Relaxed structures from a DFT study of 1,4-di-tert-butyl-1,4-diazabutadiene adsorbed on hydroxylated α-Al2O3(0001), with 15.3 bridging OH per nm²

They can include metastable forms and reference structures, such as a clean host or a free molecule. Learned potentials proposed many of the starting structures, and made any amorphous part.

The free adsorbate (C10H20N2), relaxed in r2SCAN+rVV10:
32
C10H20N2
C -3.831 0.018 0.985
C -2.986 -0.573 -0.149
C -3.217 0.217 -1.435
C -3.373 -2.04 -0.362
N -1.61 -0.591 0.347
C -0.681 0.021 -0.266
C 0.681 -0.023 0.264
N 1.61 0.592 -0.348
C 2.986 0.573 0.149
C 3.22 -0.229 1.427
C 3.833 -0.003 -0.991
C 3.368 2.039 0.377
H -4.891 -0.027 0.728
H -3.56 1.061 1.16
H -3.666 -0.539 1.907
H -4.271 0.161 -1.711
H -2.634 -0.186 -2.266
H -2.961 1.271 -1.313
H -2.772 -2.483 -1.158
H -3.205 -2.61 0.552
H -4.426 -2.116 -0.639
H -0.808 0.6 -1.186
H 0.808 -0.604 1.183
H 2.637 0.164 2.262
H 2.964 -1.283 1.294
H 4.274 -0.175 1.702
H 3.667 0.563 -1.907
H 3.566 -1.045 -1.177
H 4.893 0.043 -0.733
H 2.765 2.472 1.177
H 4.421 2.116 0.655
H 3.198 2.618 -0.531

A slab (Al49C10H41N2O84), relaxed in r2SCAN+rVV10 with the first 35 atoms held:
186
Lattice="12.5758 0 0 -6.2879 10.891 0 0 0 31" pbc="T T F"
Al 0.001 0 5
Al 8.085 1.556 5
Al 3.594 3.112 5
Al -0.897 4.668 5
Al 7.187 6.224 5
Al 2.696 7.78 5
Al -1.796 9.335 5
O 11.002 0.59 5.137
O 1.299 1.069 5.137
O 3.871 1.453 5.137
O 6.511 2.146 5.137
O 9.383 2.625 5.137
O -0.621 3.009 5.137
O 2.019 3.702 5.137
O 4.892 4.181 5.137
O 7.464 4.565 5.137
O -2.472 5.258 5.137
O 0.401 5.737 5.137
O 2.972 6.121 5.137
O 5.612 6.814 5.137
O -4.091 7.293 5.137
O -1.519 7.677 5.137
O 1.121 8.369 5.137
O 3.994 8.848 5.137
O 6.565 9.233 5.137
O -3.37 9.925 5.137
O -0.498 10.404 5.137
O 2.074 10.789 5.137
Al 5.391 1.038 6.002
Al 0.899 2.594 6.002
Al 8.984 4.149 6.002
Al 4.492 5.705 6.002
Al 0.001 7.261 6.002
Al -4.49 8.817 6.002
Al 3.594 10.373 6.002
Al 2.696 0.519 6.279
Al 10.78 2.075 6.281
Al 6.289 3.631 6.28
Al 1.797 5.187 6.281
Al -2.694 6.742 6.281
Al 5.39 8.299 6.281
Al 0.899 9.854 6.28
O 4.277 0.065 7.278
O 6.79 0.559 7.278
O 9.598 0.933 7.28
O -0.217 1.622 7.281
O 2.297 2.114 7.275
O 5.107 2.488 7.276
O 7.869 3.177 7.281
O 10.383 3.671 7.281
O 0.614 4.045 7.28
O 3.377 4.734 7.279
O 5.891 5.228 7.276
O 8.701 5.6 7.279
O -1.115 6.288 7.283
O 1.398 6.782 7.28
O 4.207 7.157 7.28
O 6.969 7.845 7.279
O -3.092 8.338 7.276
O -0.283 8.712 7.278
O 2.479 9.401 7.281
O 4.992 9.895 7.279
O -4.775 10.268 7.277
Al 0.001 -0.001 8.15
Al 3.594 3.11 8.144
Al 7.188 6.222 8.147
Al -1.795 9.333 8.147
Al 8.087 1.555 8.151
Al -0.896 4.666 8.158
Al 2.695 7.779 8.155
Al 5.389 1.037 8.608
Al 0.896 2.595 8.611
Al 8.983 4.151 8.612
Al 4.486 5.707 8.61
Al -0.001 7.26 8.614
Al -4.495 8.818 8.609
Al 3.591 10.373 8.612
O 8.362 0.122 9.466
O 11.185 0.479 9.469
O 1.111 0.963 9.462
O 3.87 1.674 9.456
O 6.697 2.032 9.466
O 9.198 2.523 9.47
O -0.62 3.233 9.469
O 2.203 3.588 9.463
O 4.709 4.073 9.457
O 7.461 4.788 9.461
O -2.288 5.142 9.479
O 0.213 5.629 9.471
O 2.968 6.345 9.466
O 5.793 6.701 9.467
O 8.296 7.187 9.46
O -1.521 7.899 9.463
O 1.304 8.259 9.469
O 3.806 8.745 9.469
O 6.563 9.456 9.464
O -3.186 9.816 9.46
O -0.683 10.3 9.465
Al 2.695 0.516 10.379
Al 10.782 2.076 10.385
Al 6.289 3.628 10.38
Al 1.797 5.183 10.399
Al -2.696 6.741 10.386
Al 5.389 8.298 10.387
Al 0.901 9.852 10.389
Al 12.553 0.02 10.721
Al 8.064 1.576 10.722
Al 3.574 3.126 10.706
Al -0.906 4.689 10.738
Al 7.16 6.243 10.714
Al 2.671 7.794 10.732
Al -1.818 9.358 10.715
O 6.94 0.444 11.612
H 4.819 0.602 11.646
O 9.606 1.106 11.573
O -0.416 1.543 11.628
O 2.447 1.997 11.598
H 0.34 2.156 11.646
O 5.113 2.651 11.559
O 7.66 3.099 11.627
O -2.022 3.551 11.637
O 0.633 4.222 11.591
O 3.188 4.655 11.6
O 6.037 5.11 11.608
H 3.94 5.27 11.607
O 8.699 5.771 11.566
O -1.324 6.216 11.637
O 1.536 6.669 11.601
H -0.57 6.832 11.65
O 4.218 7.326 11.569
O 6.767 7.764 11.629
O -2.961 8.235 11.585
H 7.52 8.38 11.638
O -0.283 8.881 11.571
O 2.271 9.32 11.633
O 5.142 9.78 11.611
O -4.769 10.436 11.567
O -2.221 10.877 11.625
H 8.407 3.72 11.65
H 3.026 9.933 11.654
H 7.341 0.156 12.436
H 2.84 1.699 12.422
H -1.564 3.218 12.414
H 6.44 4.816 12.428
H -2.614 7.996 12.446
H 5.54 9.495 12.437
H 9.763 1.384 12.475
H 5.279 2.903 12.467
H 0.842 4.438 12.508
H 8.82 6.088 12.461
H 1.795 6.397 12.486
H 4.375 7.592 12.475
H -0.122 9.15 12.475
H -4.605 10.706 12.47
H 3.205 3.444 13.578
H 9.382 4.316 13.733
H 3.632 5.833 13.718
H -2.539 6.788 13.879
H -1.032 5.345 14.017
H 7.78 4.582 14.431
H 8.354 7.112 14.374
C 3.275 3.339 14.659
C 8.833 4.413 14.672
C -3.216 6.874 14.732
N 1.438 4.88 14.776
C 3.655 5.801 14.807
H 4.311 3.143 14.946
H 2.662 2.495 14.985
C -0.906 5.188 15.099
H 4.692 5.662 15.126
H 8.905 3.47 15.22
H 3.295 6.752 15.207
C 2.792 4.639 15.308
H -2.87 7.703 15.354
C -3.208 5.565 15.526
C 0.448 4.919 15.574
N -1.836 5.254 15.965
H 7.488 5.969 16.527
H 0.521 4.782 16.657
C 2.894 4.534 16.828
C 8.519 5.718 16.786
H 3.939 4.375 17.101
H 2.32 3.692 17.219
H 2.555 5.446 17.325
H 8.521 4.789 17.358
H -3.654 6.508 17.422

A slab (Al49C10H41N2O84), relaxed in r2SCAN+rVV10 with the first 35 atoms held:
186
Lattice="12.5758 0 0 -6.2879 10.891 0 0 0 31" pbc="T T F"
Al 0.001 0 5
Al 8.085 1.556 5
Al 3.594 3.112 5
Al -0.897 4.668 5
Al 7.187 6.224 5
Al 2.696 7.78 5
Al -1.796 9.335 5
O 11.002 0.59 5.137
O 1.299 1.069 5.137
O 3.871 1.453 5.137
O 6.511 2.146 5.137
O 9.383 2.625 5.137
O -0.621 3.009 5.137
O 2.019 3.702 5.137
O 4.892 4.181 5.137
O 7.464 4.565 5.137
O -2.472 5.258 5.137
O 0.401 5.737 5.137
O 2.972 6.121 5.137
O 5.612 6.814 5.137
O -4.091 7.293 5.137
O -1.519 7.677 5.137
O 1.121 8.369 5.137
O 3.994 8.848 5.137
O 6.565 9.233 5.137
O -3.37 9.925 5.137
O -0.498 10.404 5.137
O 2.074 10.789 5.137
Al 5.391 1.038 6.002
Al 0.899 2.594 6.002
Al 8.984 4.149 6.002
Al 4.492 5.705 6.002
Al 0.001 7.261 6.002
Al -4.49 8.817 6.002
Al 3.594 10.373 6.002
Al 2.696 0.519 6.281
Al 10.781 2.075 6.281
Al 6.289 3.631 6.28
Al 1.797 5.187 6.282
Al -2.694 6.743 6.28
Al 5.39 8.299 6.282
Al 0.899 9.854 6.28
O 4.275 0.066 7.279
O 6.79 0.558 7.276
O 9.599 0.933 7.279
O -0.216 1.621 7.282
O 2.297 2.116 7.279
O 5.106 2.489 7.278
O 7.87 3.177 7.279
O 10.384 3.67 7.278
O 0.616 4.043 7.278
O 3.375 4.734 7.283
O 5.89 5.227 7.278
O 8.7 5.601 7.277
O -1.114 6.289 7.28
O 1.4 6.782 7.28
O 4.206 7.156 7.283
O 6.969 7.845 7.282
O -3.093 8.338 7.278
O -0.283 8.712 7.277
O 2.48 9.401 7.281
O 4.993 9.894 7.279
O -4.775 10.268 7.279
Al 8.087 1.553 8.148
Al -0.894 4.667 8.149
Al 7.187 6.221 8.149
Al -1.794 9.334 8.148
Al 0.002 0 8.152
Al 3.594 3.111 8.153
Al 2.695 7.78 8.156
Al 5.387 1.04 8.609
Al 0.899 2.596 8.614
Al 8.983 4.148 8.608
Al 4.484 5.707 8.615
Al 0.001 7.259 8.611
Al -4.495 8.818 8.611
Al 3.593 10.371 8.612
O 8.363 0.12 9.464
O 11.187 0.477 9.47
O 1.112 0.964 9.467
O 3.865 1.676 9.457
O 6.702 2.033 9.459
O 9.2 2.52 9.466
O -0.62 3.23 9.467
O 2.201 3.591 9.479
O 4.705 4.074 9.463
O 7.466 4.789 9.459
O -2.289 5.142 9.465
O 0.215 5.625 9.461
O 2.968 6.344 9.479
O 5.792 6.701 9.473
O 8.298 7.187 9.464
O -1.519 7.902 9.461
O 1.304 8.262 9.463
O 3.807 8.744 9.471
O 6.564 9.456 9.466
O -3.187 9.814 9.466
O -0.684 10.303 9.463
Al 2.696 0.52 10.386
Al 10.782 2.072 10.386
Al 6.293 3.628 10.372
Al 1.794 5.182 10.416
Al -2.693 6.74 10.378
Al 5.389 8.296 10.392
Al 0.9 9.854 10.381
Al 12.555 0.021 10.724
Al 8.067 1.576 10.719
Al 3.578 3.133 10.725
Al -0.915 4.681 10.716
Al 7.166 6.242 10.72
Al 2.667 7.793 10.731
Al -1.821 9.357 10.716
O 5.129 2.634 11.532
O 6.946 0.445 11.616
H 4.821 0.603 11.634
O 9.606 1.098 11.568
O -0.421 1.543 11.631
O 2.452 2.002 11.611
O 7.665 3.096 11.627
O -2.042 3.554 11.614
O 0.614 4.228 11.601
O 3.182 4.652 11.636
O 6.043 5.103 11.596
H 3.92 5.285 11.643
O 8.709 5.768 11.572
O -1.313 6.219 11.599
O 1.517 6.678 11.585
H -0.547 6.82 11.585
O 4.208 7.332 11.591
O 6.768 7.763 11.628
O -2.945 8.224 11.605
H 7.522 8.377 11.645
O -0.28 8.894 11.57
O 2.271 9.321 11.631
O 5.148 9.778 11.619
H 3.025 9.935 11.648
O -4.767 10.437 11.57
O -2.219 10.877 11.626
H 0.33 2.16 11.661
H 8.418 3.711 11.652
H 7.367 0.148 12.426
H 2.837 1.72 12.444
H 5.368 2.776 12.447
H -1.627 3.255 12.427
H 6.438 4.796 12.415
H -2.554 7.951 12.439
H 5.562 9.491 12.437
H 9.775 1.362 12.472
H 0.753 4.531 12.504
H 8.862 6.055 12.472
H 1.65 6.477 12.517
H 4.312 7.679 12.478
H -0.133 9.207 12.462
H -4.599 10.701 12.474
H -0.736 7.498 13.636
H -1.398 5.14 13.667
H 4.906 3.968 13.812
H 5.588 6.414 13.787
H 3.333 5.275 14.025
H 6.551 3.587 14.368
H 7.161 6.114 14.523
C 5.536 3.834 14.693
C 6.103 6.286 14.74
C -0.825 7.537 14.721
C -1.393 5.104 14.756
N 0.891 5.859 14.778
H -1.854 7.79 14.99
H -1.088 4.11 15.093
H -2.411 5.287 15.113
C 3.226 5.484 15.099
H -0.165 8.319 15.105
H 5.147 2.992 15.271
C -0.448 6.174 15.31
H 6.022 7.21 15.317
C 5.531 5.11 15.537
C 1.882 5.801 15.574
N 4.162 5.449 15.962
H 7.381 4.638 16.563
H 1.817 5.963 16.653
C 6.348 4.896 16.808
C -0.555 6.221 16.833
H -1.591 6.421 17.108
H -0.265 5.271 17.287
H 0.058 7.014 17.267
H 5.92 4.087 17.404
H 6.345 5.801 17.416

A slab (Al49C10H41N2O84), relaxed in r2SCAN+rVV10 with the first 35 atoms held:
186
Lattice="12.5758 0 0 -6.2879 10.891 0 0 0 31" pbc="T T F"
Al 0.001 0 5
Al 8.085 1.556 5
Al 3.594 3.112 5
Al -0.897 4.668 5
Al 7.187 6.224 5
Al 2.696 7.78 5
Al -1.796 9.335 5
O 11.002 0.59 5.137
O 1.299 1.069 5.137
O 3.871 1.453 5.137
O 6.511 2.146 5.137
O 9.383 2.625 5.137
O -0.621 3.009 5.137
O 2.019 3.702 5.137
O 4.892 4.181 5.137
O 7.464 4.565 5.137
O -2.472 5.258 5.137
O 0.401 5.737 5.137
O 2.972 6.121 5.137
O 5.612 6.814 5.137
O -4.091 7.293 5.137
O -1.519 7.677 5.137
O 1.121 8.369 5.137
O 3.994 8.848 5.137
O 6.565 9.233 5.137
O -3.37 9.925 5.137
O -0.498 10.404 5.137
O 2.074 10.789 5.137
Al 5.391 1.038 6.002
Al 0.899 2.594 6.002
Al 8.984 4.149 6.002
Al 4.492 5.705 6.002
Al 0.001 7.261 6.002
Al -4.49 8.817 6.002
Al 3.594 10.373 6.002
Al 2.696 0.519 6.282
Al 10.78 2.075 6.28
Al 6.288 3.631 6.281
Al 1.797 5.187 6.281
Al -2.694 6.743 6.281
Al 5.391 8.298 6.281
Al 0.899 9.854 6.28
O 4.273 0.066 7.283
O 6.787 0.559 7.277
O 9.597 0.934 7.276
O -0.216 1.622 7.28
O 2.297 2.115 7.279
O 5.104 2.488 7.282
O 7.868 3.178 7.28
O 10.382 3.671 7.278
O 0.615 4.045 7.278
O 3.377 4.732 7.282
O 5.89 5.226 7.279
O 8.699 5.601 7.279
O -1.115 6.289 7.28
O 1.399 6.782 7.278
O 4.208 7.156 7.279
O 6.97 7.845 7.28
O -3.092 8.34 7.28
O -0.283 8.713 7.279
O 2.479 9.4 7.279
O 4.993 9.894 7.277
O -4.774 10.267 7.278
Al 8.084 1.554 8.147
Al -0.896 4.666 8.15
Al -6.285 10.89 8.149
Al 3.592 3.11 8.157
Al 7.187 6.223 8.151
Al 2.697 7.777 8.15
Al -1.796 9.336 8.153
Al 5.382 1.041 8.614
Al 0.898 2.591 8.612
Al 8.979 4.152 8.61
Al 4.489 5.704 8.612
Al -0.003 7.263 8.61
Al -4.492 8.819 8.613
Al 3.592 10.372 8.608
O 8.363 0.122 9.458
O 11.183 0.475 9.464
O 1.113 0.959 9.463
O 3.864 1.674 9.476
O 6.694 2.036 9.465
O 9.197 2.522 9.463
O -0.622 3.236 9.461
O 2.201 3.591 9.47
O 4.704 4.075 9.47
O 7.461 4.788 9.464
O -2.289 5.147 9.467
O 0.213 5.636 9.467
O 2.971 6.344 9.465
O 5.795 6.7 9.469
O 8.297 7.187 9.465
O -1.523 7.902 9.461
O 1.308 8.257 9.465
O 3.807 8.743 9.465
O 6.564 9.453 9.463
O -3.191 9.814 9.481
O -0.686 10.3 9.464
Al 2.687 0.513 10.418
Al 10.781 2.074 10.378
Al 6.288 3.629 10.389
Al 1.798 5.186 10.386
Al -2.696 6.743 10.382
Al 5.39 8.295 10.384
Al 0.902 9.855 10.377
Al 12.557 0.012 10.714
Al 8.065 1.579 10.715
Al 3.57 3.127 10.732
Al -0.923 4.692 10.721
Al 7.164 6.245 10.724
Al 2.673 7.801 10.722
Al -1.814 9.357 10.724
O -0.266 8.872 11.549
O 6.942 0.446 11.593
H 4.819 0.616 11.642
O 9.604 1.105 11.572
O -0.418 1.551 11.595
O 2.428 2.008 11.603
H 0.347 2.153 11.592
O 5.114 2.653 11.572
O 7.664 3.097 11.628
O -2.043 3.556 11.612
H 8.416 3.714 11.647
O 0.617 4.221 11.573
O 3.17 4.654 11.632
O 6.04 5.111 11.611
H 3.926 5.265 11.65
O 8.706 5.768 11.567
O -1.325 6.213 11.629
O 1.554 6.668 11.62
H -0.573 6.829 11.648
O 4.214 7.323 11.569
O 6.763 7.767 11.628
O -2.948 8.227 11.604
O 2.272 9.322 11.63
O 5.141 9.775 11.607
O -4.785 10.459 11.607
O -2.21 10.876 11.641
H 7.511 8.387 11.66
H 3.026 9.936 11.656
H 7.332 0.16 12.422
H -1.634 3.271 12.433
H 6.434 4.825 12.439
H 1.979 6.365 12.427
H -2.576 7.916 12.432
H 5.556 9.479 12.422
H 9.741 1.405 12.471
H 2.687 1.747 12.49
H 5.277 2.905 12.48
H 0.771 4.51 12.473
H 8.877 6.015 12.475
H 4.385 7.592 12.471
H -0.052 9.079 12.457
H -4.71 10.758 12.523
H 11.634 0.458 13.563
H 0.362 2.568 13.714
H -0.485 10.638 13.8
H -1.393 8.213 13.956
H -2.594 10.289 14.029
H 1.077 10.016 14.387
C 11.582 0.373 14.647
H 0.15 7.642 14.588
C 0.104 10.414 14.692
N 1.412 0.473 14.768
C 0.227 2.554 14.795
C -0.813 8.075 14.869
H 5.295 10.208 14.932
H 10.642 0.813 14.991
H -0.708 3.062 15.049
C -2.756 10.319 15.117
H 6.558 0.463 15.225
C 0.188 1.104 15.293
H 1.051 3.098 15.263
H -1.344 7.366 15.506
C -0.616 9.409 15.595
C -4.019 10.888 15.58
N -1.927 9.94 16.006
H 1.185 8.792 16.632
H 2.157 0.002 16.668
C 0.036 1.084 16.812
C 0.195 9.186 16.869
H -0.897 1.582 17.079
H -0.007 0.066 17.204
H 0.849 1.615 17.313
H 0.313 10.126 17.411
H -0.317 8.48 17.525

A slab (Al49C10H41N2O84), relaxed in r2SCAN+rVV10 with the first 35 atoms held:
186
Lattice="12.5758 0 0 -6.2879 10.891 0 0 0 31" pbc="T T F"
Al 0.001 0 5
Al 8.085 1.556 5
Al 3.594 3.112 5
Al -0.897 4.668 5
Al 7.187 6.224 5
Al 2.696 7.78 5
Al -1.796 9.335 5
O 11.002 0.59 5.137
O 1.299 1.069 5.137
O 3.871 1.453 5.137
O 6.511 2.146 5.137
O 9.383 2.625 5.137
O -0.621 3.009 5.137
O 2.019 3.702 5.137
O 4.892 4.181 5.137
O 7.464 4.565 5.137
O -2.472 5.258 5.137
O 0.401 5.737 5.137
O 2.972 6.121 5.137
O 5.612 6.814 5.137
O -4.091 7.293 5.137
O -1.519 7.677 5.137
O 1.121 8.369 5.137
O 3.994 8.848 5.137
O 6.565 9.233 5.137
O -3.37 9.925 5.137
O -0.498 10.404 5.137
O 2.074 10.789 5.137
Al 5.391 1.038 6.002
Al 0.899 2.594 6.002
Al 8.984 4.149 6.002
Al 4.492 5.705 6.002
Al 0.001 7.261 6.002
Al -4.49 8.817 6.002
Al 3.594 10.373 6.002
Al 2.696 0.52 6.281
Al 10.78 2.075 6.281
Al 6.289 3.631 6.28
Al 1.797 5.187 6.282
Al -2.695 6.743 6.28
Al 5.39 8.299 6.281
Al 0.899 9.854 6.28
O 4.275 0.066 7.279
O 6.79 0.56 7.277
O 9.598 0.933 7.279
O -0.217 1.622 7.281
O 2.297 2.117 7.28
O 5.107 2.49 7.278
O 7.869 3.177 7.281
O 10.382 3.671 7.277
O 0.614 4.044 7.279
O 3.374 4.733 7.283
O 5.889 5.227 7.277
O 8.698 5.601 7.277
O -1.115 6.289 7.28
O 1.399 6.783 7.279
O 4.206 7.156 7.281
O 6.969 7.846 7.279
O -3.093 8.339 7.277
O -0.283 8.713 7.278
O 2.479 9.401 7.282
O 4.992 9.895 7.279
O -4.775 10.269 7.279
Al -0.897 4.668 8.149
Al 7.185 6.223 8.148
Al -1.794 9.335 8.147
Al 0 0 8.152
Al 8.087 1.554 8.151
Al 3.594 3.112 8.152
Al 2.695 7.778 8.155
Al 5.389 1.041 8.609
Al 0.895 2.597 8.613
Al 8.979 4.149 8.61
Al 4.483 5.708 8.615
Al -0.001 7.26 8.611
Al -4.496 8.82 8.61
Al 3.592 10.374 8.613
O 8.362 0.122 9.465
O 11.185 0.48 9.471
O 1.111 0.966 9.464
O 3.868 1.678 9.458
O 6.698 2.035 9.464
O 9.198 2.522 9.468
O -0.624 3.231 9.467
O 2.195 3.59 9.483
O 4.702 4.077 9.464
O 7.461 4.79 9.462
O -2.293 5.144 9.463
O 0.215 5.629 9.464
O 2.966 6.343 9.473
O 5.794 6.703 9.467
O 8.297 7.191 9.463
O -1.522 7.904 9.459
O 1.303 8.258 9.47
O 3.806 8.744 9.468
O 6.562 9.457 9.461
O -3.186 9.814 9.464
O -0.684 10.304 9.464
Al 2.695 0.52 10.376
Al 10.78 2.074 10.393
Al 6.29 3.632 10.381
Al 1.791 5.183 10.416
Al -2.698 6.743 10.378
Al 5.39 8.299 10.388
Al 0.901 9.855 10.383
Al 12.557 0.023 10.724
Al 8.063 1.58 10.722
Al 3.573 3.135 10.723
Al -0.921 4.682 10.713
Al 7.161 6.244 10.718
Al 2.673 7.798 10.729
Al -1.819 9.357 10.716
O 5.123 2.65 11.547
O 6.943 0.445 11.617
H 4.83 0.601 11.634
O 9.603 1.103 11.573
O -0.42 1.544 11.633
O 2.459 1.993 11.613
O 7.661 3.1 11.629
O -2.046 3.56 11.616
O 0.601 4.238 11.61
O 3.173 4.649 11.641
O 6.037 5.112 11.607
O 8.701 5.779 11.573
O -1.316 6.221 11.592
O 1.539 6.676 11.612
H -0.554 6.825 11.587
O 4.216 7.325 11.57
O 6.765 7.766 11.627
O -2.937 8.226 11.616
H 7.516 8.383 11.644
O -0.277 8.89 11.565
O 2.273 9.323 11.63
O 5.144 9.782 11.611
O -4.762 10.431 11.555
O -2.214 10.88 11.627
H 0.325 2.167 11.666
H 8.415 3.714 11.659
H 3.922 5.268 11.662
H 3.028 9.935 11.65
H 7.365 0.148 12.427
H 2.897 1.659 12.4
H -1.637 3.289 12.442
H 6.429 4.823 12.434
H -2.518 7.932 12.43
H 5.534 9.497 12.44
H 9.767 1.377 12.475
H 5.319 2.868 12.457
H 0.638 4.576 12.512
H 8.818 6.096 12.469
H 1.864 6.401 12.473
H 4.383 7.572 12.479
H -0.126 9.184 12.463
H -4.586 10.668 12.465
H -2.115 5.57 13.648
H -0.326 7.356 13.625
H 3.782 2.816 13.905
H 1.714 1.106 14.006
H 1.77 3.366 14.173
H 4.84 1.447 14.299
H -3.37 10.73 14.361
C 4.207 2.231 14.723
C -2.235 5.714 14.722
C -0.462 7.487 14.697
C 2.272 0.604 14.801
N 0.085 5.164 14.88
H -3.001 6.472 14.913
H -1.22 8.255 14.877
H 0.482 7.827 15.13
H -2.565 4.775 15.174
H 4.829 2.9 15.322
C 1.636 3.424 15.263
C -0.898 6.161 15.327
H 1.545 0.121 15.457
C 3.108 1.615 15.595
C 0.7 4.441 15.727
N 2.209 2.668 16.108
H 4.397 0.115 16.479
C 3.737 0.924 16.8
H 0.573 4.503 16.812
C -1.035 6.324 16.838
H -1.768 7.105 17.047
H -1.384 5.408 17.319
H -0.091 6.622 17.301
H 2.961 0.508 17.445
H 4.319 1.636 17.387

The free adsorbate (C10H20N2), relaxed in r2SCAN+rVV10:
32
C10H20N2
C -3.041 1.757 -0.73
C -3.01 0.479 0.113
C -3.479 -0.72 -0.716
C -3.91 0.647 1.335
N -1.652 0.213 0.625
C -0.685 0.14 -0.195
C 0.664 -0.131 0.296
N 1.626 -0.207 -0.53
C 2.992 -0.474 -0.08
C 3.173 -0.64 1.427
C 3.429 -1.754 -0.801
C 3.834 0.705 -0.579
H -4.067 1.986 -1.022
H -2.447 1.657 -1.639
H -2.652 2.599 -0.155
H -4.513 -0.578 -1.033
H -3.422 -1.635 -0.124
H -2.861 -0.848 -1.607
H -3.875 -0.252 1.952
H -3.57 1.486 1.942
H -4.944 0.828 1.034
H -0.77 0.266 -1.282
H 0.751 -0.252 1.38
H 2.876 0.26 1.97
H 2.595 -1.482 1.813
H 4.224 -0.829 1.648
H 3.298 -1.642 -1.877
H 2.831 -2.604 -0.469
H 4.479 -1.964 -0.591
H 3.531 1.629 -0.085
H 4.891 0.529 -0.368
H 3.704 0.832 -1.654
